Relaxed surfaces of NbMo3N16Al8H8 (P63/mmc)

Miller indices refer to the conventional cell with roughly a = 6.1 Å, c = 21.6 Å. A slab's termination, or an adsorbate's site, needn't be the most stable one. Unless it was free, the lattice is the bulk crystal's, which may come from another functional.

A (0001) slab (16 Al, 16 H, 6 Mo, 32 N and 2 Nb atoms), relaxed in r2SCAN:
72
Lattice="6.0741 0 0 -3.0371 5.2604 0 0 0 35.0592" pbc="T T F"
H 0 1.745 7.39
H 3.037 1.753 7.393
H -1.526 4.388 7.39
H 1.526 4.388 7.39
N 0 1.751 8.408
N 3.037 1.753 8.413
N -1.52 4.385 8.408
N 1.52 4.385 8.408
Al 0 0 9.108
Al -1.515 2.632 9.105
Al 1.515 2.632 9.105
Al 0 5.256 9.105
N 0 0 10.908
N -1.5 2.641 10.9
N 1.5 2.641 10.9
N 0 5.239 10.9
Mo 0 1.76 12.112
Nb 3.037 1.753 12.112
Mo -1.513 4.38 12.112
Mo 1.513 4.38 12.112
N 0 0 13.318
N -1.5 2.641 13.325
N 1.5 2.641 13.325
N 0 5.239 13.325
Al 0 0 15.116
Al -1.515 2.632 15.119
Al 1.515 2.632 15.119
Al 0 5.256 15.119
N 0 1.752 15.82
N 3.037 1.753 15.815
N -1.52 4.385 15.82
N 1.52 4.385 15.82
H 0 1.747 16.838
H 3.037 1.753 16.834
H -1.524 4.387 16.838
H 1.524 4.387 16.838
H 1.513 0.874 18.221
H 4.561 0.874 18.221
H 0 3.507 18.225
H 3.037 3.513 18.221
N 1.517 0.876 19.24
N 4.557 0.876 19.24
N 0 3.507 19.244
N 3.037 3.509 19.24
Al 0 0 19.943
Al 3.037 0.004 19.941
Al 1.522 2.628 19.941
Al 4.552 2.628 19.941
N 0 0 21.741
N 3.037 0.021 21.734
N 1.537 2.62 21.734
N 4.537 2.62 21.734
Mo 1.524 0.88 22.947
Mo 4.55 0.88 22.947
Nb 0 3.507 22.947
Mo 3.037 3.5 22.947
N 0 0 24.152
N 3.037 0.021 24.159
N 1.537 2.619 24.159
N 4.537 2.619 24.159
Al 0 0 25.951
Al 3.037 0.004 25.954
Al 1.522 2.628 25.954
Al 4.552 2.628 25.954
N 0 3.507 26.647
N 1.517 0.876 26.651
N 4.557 0.876 26.651
N 3.037 3.509 26.651
H 1.511 0.872 27.67
H 4.563 0.872 27.67
H 0 3.507 27.666
H 3.037 3.515 27.67

A (0001) slab with Al8Mo3N16NbH6 beyond the crystal's formula (48 Al, 46 H, 18 Mo, 96 N and 6 Nb atoms), relaxed in r2SCAN:
214
Lattice="6.0741 0 0 0 10.5207 0 0 0 45.8889" pbc="T T F"
H 0 1.746 7.446
H 1.516 4.421 7.445
H 4.558 4.421 7.445
H 3.037 6.998 7.446
H 1.494 9.616 7.444
H 4.58 9.616 7.444
H 3.037 1.748 7.46
N 0 7.016 8.441
N 0 1.748 8.464
N 3.037 1.747 8.48
N 1.521 4.379 8.463
N 4.553 4.379 8.463
N 3.037 7.019 8.464
N 1.518 9.648 8.461
N 4.556 9.648 8.461
Al 1.512 2.642 9.131
Al 4.562 2.642 9.131
Al 0 5.34 9.078
Al 3.037 5.276 9.119
Al 1.461 7.849 9.075
Al 4.613 7.849 9.075
Al 0 10.504 9.128
Al 3.037 10.493 9.128
N 0 0.001 10.948
N 1.499 2.635 10.945
N 4.576 2.635 10.945
N 0 5.208 10.934
N 3.037 5.258 10.942
N 1.556 7.917 10.934
N 4.518 7.917 10.934
N 3.037 10.503 10.945
Mo 0 1.761 12.147
Nb 3.037 1.751 12.143
Mo 1.505 4.375 12.137
Mo 4.569 4.375 12.137
Nb 0 7.016 12.102
Mo 3.037 7.035 12.129
Mo 1.53 9.637 12.139
Mo 4.544 9.637 12.139
N 0 5.243 13.342
N 3.037 5.267 13.336
N 1.534 7.899 13.344
N 4.54 7.899 13.344
N 0 10.514 13.347
N 1.499 2.641 13.357
N 4.575 2.641 13.357
N 3.037 10.496 13.358
Al 0 5.255 15.137
Al 3.037 5.261 15.135
Al 1.523 7.892 15.138
Al 4.552 7.892 15.138
Al 0 10.519 15.145
Al 1.515 2.631 15.15
Al 4.56 2.631 15.15
Al 3.037 10.515 15.151
N 3.037 1.753 15.847
N 1.52 4.386 15.844
N 4.554 4.386 15.844
N 0 7.013 15.832
N 3.037 7.012 15.841
N 1.516 9.642 15.849
N 4.558 9.642 15.849
N 0 1.75 15.852
H 0 1.743 16.87
H 3.037 1.753 16.866
H 1.524 4.396 16.862
H 4.55 4.396 16.862
H 0 7.012 16.851
H 3.037 7.008 16.859
H 1.511 9.639 16.867
H 4.563 9.639 16.867
H 1.513 0.874 18.221
H 4.561 0.874 18.221
H 0 3.509 18.225
H 3.037 3.516 18.221
H 1.525 6.137 18.221
H 4.549 6.137 18.221
H 0 8.775 18.221
H 3.037 8.769 18.225
N 1.517 0.877 19.239
N 4.557 0.877 19.239
N 0 3.509 19.244
N 3.037 3.511 19.239
N 1.52 6.138 19.239
N 4.554 6.138 19.239
N 0 8.771 19.24
N 3.037 8.769 19.245
Al 0 0.002 19.941
Al 3.037 0.006 19.939
Al 1.522 2.63 19.939
Al 4.552 2.63 19.939
Al 0 5.266 19.939
Al 3.037 5.262 19.941
Al 1.515 7.89 19.939
Al 4.559 7.89 19.939
N 0 0.002 21.74
N 3.037 0.023 21.732
N 1.537 2.621 21.732
N 4.537 2.621 21.732
N 0 5.283 21.732
N 3.037 5.262 21.74
N 1.5 7.882 21.732
N 4.574 7.882 21.732
Mo 1.524 0.882 22.944
Mo 4.55 0.882 22.944
Nb 0 3.509 22.944
Mo 3.037 3.502 22.944
Mo 1.513 6.142 22.944
Mo 4.561 6.142 22.944
Mo 0 8.762 22.944
Nb 3.037 8.769 22.944
N 0 0.002 24.149
N 3.037 5.262 24.149
N 3.037 0.023 24.157
N 1.537 2.621 24.157
N 4.537 2.621 24.157
N 0 5.283 24.157
N 1.5 7.882 24.157
N 4.574 7.882 24.157
Al 0 0.002 25.948
Al 3.037 0.006 25.95
Al 3.037 5.262 25.948
Al 1.515 7.89 25.95
Al 4.559 7.89 25.95
Al 1.522 2.63 25.95
Al 4.552 2.63 25.95
Al 0 5.266 25.95
N 1.517 0.877 26.65
N 4.557 0.877 26.65
N 0 3.509 26.645
N 3.037 3.511 26.65
N 1.52 6.138 26.65
N 4.554 6.138 26.65
N 0 8.771 26.649
N 3.037 8.769 26.644
H 1.513 0.874 27.668
H 4.561 0.874 27.668
H 0 3.509 27.664
H 3.037 3.516 27.668
H 1.525 6.137 27.668
H 4.549 6.137 27.668
H 0 8.775 27.668
H 3.037 8.769 27.664
H 0 1.743 29.019
H 3.037 1.753 29.023
H 1.524 4.396 29.027
H 4.55 4.396 29.027
H 0 7.012 29.038
H 3.037 7.008 29.03
H 1.511 9.639 29.022
H 4.563 9.639 29.022
N 0 1.75 30.037
N 3.037 1.753 30.042
N 1.52 4.386 30.045
N 4.554 4.386 30.045
N 3.037 7.012 30.048
N 1.516 9.642 30.04
N 4.558 9.642 30.04
N 0 7.013 30.057
Al 1.515 2.631 30.738
Al 4.56 2.631 30.738
Al 0 10.519 30.744
Al 3.037 10.515 30.738
Al 0 5.255 30.752
Al 3.037 5.261 30.754
Al 1.523 7.892 30.751
Al 4.552 7.892 30.751
N 1.499 2.641 32.532
N 4.575 2.641 32.532
N 0 5.243 32.547
N 1.534 7.899 32.545
N 4.54 7.899 32.545
N 0 10.514 32.542
N 3.037 10.496 32.531
N 3.037 5.267 32.553
Mo 0 1.761 33.742
Nb 3.037 1.751 33.746
Mo 1.53 9.637 33.75
Mo 4.544 9.637 33.75
Mo 1.505 4.375 33.752
Mo 4.569 4.375 33.752
Nb 0 7.016 33.786
Mo 3.037 7.035 33.76
N 0 0.001 34.941
N 1.499 2.635 34.944
N 4.576 2.635 34.944
N 3.037 5.258 34.947
N 3.037 10.503 34.944
N 0 5.208 34.955
N 1.556 7.917 34.955
N 4.518 7.917 34.955
Al 1.512 2.642 36.758
Al 4.562 2.642 36.758
Al 0 5.34 36.811
Al 3.037 5.276 36.77
Al 1.461 7.849 36.814
Al 4.613 7.849 36.814
Al 0 10.504 36.761
Al 3.037 10.493 36.761
N 0 1.748 37.425
N 3.037 1.747 37.409
N 1.521 4.379 37.426
N 4.553 4.379 37.426
N 0 7.016 37.448
N 3.037 7.019 37.424
N 1.518 9.648 37.428
N 4.556 9.648 37.428
H 0 1.746 38.443
H 3.037 1.748 38.429
H 1.516 4.421 38.444
H 4.558 4.421 38.444
H 3.037 6.998 38.443
H 1.494 9.616 38.445
H 4.58 9.616 38.445

A (0001) slab with N2H2 beyond the crystal's formula (32 Al, 34 H, 12 Mo, 66 N and 4 Nb atoms), relaxed in r2SCAN:
148
Lattice="6.0741 0 0 0 10.5207 0 0 0 39.857" pbc="T T F"
H 4.784 8.052 7.171
N 4.489 8.118 8.138
H 4.402 7.169 8.496
H 5.267 8.501 8.678
H 1.506 0.834 9.837
H 4.561 0.83 9.831
H 3.05 3.548 9.832
H 6.055 3.536 9.84
H 1.507 6.168 9.832
H 3.083 8.748 9.837
N 4.553 0.884 10.849
N 3.031 3.512 10.85
N 4.547 6.128 10.812
N 6.07 8.774 10.821
N 1.515 0.883 10.855
N 6.073 3.508 10.859
N 1.515 6.127 10.851
N 3.035 8.763 10.862
Al 3.089 5.322 11.438
Al 6.011 5.321 11.428
Al 4.613 7.848 11.362
Al 1.456 7.919 11.407
Al 6.068 10.436 11.445
Al 1.519 2.636 11.478
Al 4.548 2.634 11.477
Al 3.037 10.499 11.468
N 3.036 0.038 13.316
N 6.073 0.02 13.324
N 1.544 2.615 13.319
N 4.53 2.617 13.317
N 3.027 5.247 13.324
N 0.006 5.28 13.319
N 1.495 7.868 13.314
N 4.586 7.871 13.321
Mo 1.529 0.886 14.506
Mo 4.545 0.886 14.506
Nb 0 3.511 14.485
Mo 3.036 3.497 14.506
Mo 1.505 6.141 14.496
Mo 4.573 6.146 14.499
Mo 6.072 8.743 14.496
Nb 3.041 8.76 14.458
N 3.037 0.015 15.713
N 1.536 2.621 15.721
N 4.538 2.622 15.72
N 0.002 5.281 15.723
N 3.036 5.262 15.71
N 1.504 7.877 15.714
N 4.574 7.878 15.721
N -0.001 10.519 15.71
Al 3.037 0.003 17.51
Al 1.523 2.628 17.517
Al 4.551 2.628 17.516
Al 0 5.266 17.518
Al 3.037 5.261 17.512
Al 1.514 7.887 17.51
Al 4.561 7.887 17.517
Al 0 10.519 17.512
N 1.518 0.875 18.214
N 4.557 0.875 18.214
N 0 3.506 18.209
N 3.037 3.509 18.217
N 1.521 6.136 18.218
N 4.554 6.135 18.22
N 0.002 8.768 18.217
N 3.037 8.767 18.204
H 1.516 0.871 19.233
H 4.558 0.871 19.233
H 0 3.506 19.228
H 3.037 3.515 19.236
H 1.527 6.137 19.237
H 4.547 6.131 19.239
H 0.005 8.774 19.236
H 3.034 8.769 19.224
H 6.069 1.746 20.622
H 3.04 1.751 20.633
H 1.527 4.389 20.618
H 4.547 4.383 20.62
H 0 7.014 20.628
H 3.037 7.005 20.621
H 1.516 9.65 20.624
H 4.558 9.65 20.624
N 6.072 1.752 21.64
N 1.52 4.385 21.637
N 4.553 4.384 21.639
N 0 7.014 21.648
N 3.037 7.011 21.64
N 1.517 9.645 21.643
N 4.556 9.645 21.643
N 3.037 1.753 21.653
Al 0 0.001 22.346
Al 1.513 2.633 22.34
Al 4.56 2.633 22.346
Al -0.001 5.254 22.338
Al 3.037 5.259 22.345
Al 1.523 7.892 22.341
Al 4.551 7.892 22.34
Al 3.037 10.517 22.348
N 0 0.001 24.147
N 1.5 2.642 24.136
N 4.57 2.643 24.142
N 6.072 5.239 24.134
N 3.038 5.258 24.146
N 1.536 7.898 24.137
N 4.538 7.9 24.136
N 3.037 10.505 24.144
Mo 0.002 1.778 25.361
Nb 3.033 1.76 25.399
Mo 1.501 4.374 25.358
Mo 4.569 4.379 25.361
Nb 0 7.009 25.372
Mo 3.038 7.023 25.351
Mo 1.529 9.634 25.351
Mo 4.545 9.634 25.351
N 1.488 2.649 26.536
N 4.579 2.653 26.543
N 6.068 5.24 26.538
N 3.047 5.273 26.533
N 1.544 7.903 26.54
N 4.53 7.905 26.538
N 0.001 10.5 26.533
N 3.038 10.482 26.541
Al 3.036 0.021 28.389
Al 0.006 0.084 28.412
Al 4.618 2.601 28.45
Al 0.063 5.199 28.429
Al 2.985 5.198 28.419
Al 1.526 7.886 28.38
Al 4.555 7.884 28.379
Al 1.461 2.672 28.495
N 0.004 1.746 29.036
N 3.039 1.757 28.995
N 1.527 4.392 29.045
N 4.559 4.393 29.006
N 0.001 7.012 28.998
N 3.043 7.008 29.007
N 1.521 9.636 29.008
N 4.559 9.637 29.002
H 2.991 1.774 30.02
H 4.567 4.352 30.025
H 0.019 6.984 30.017
H 3.023 6.972 30.025
H 1.513 9.689 30.026
H 4.568 9.685 30.02
H 0.809 2.025 31.186
H 1.671 3.361 31.352
N 1.589 2.415 31.719
H 1.298 2.489 32.687
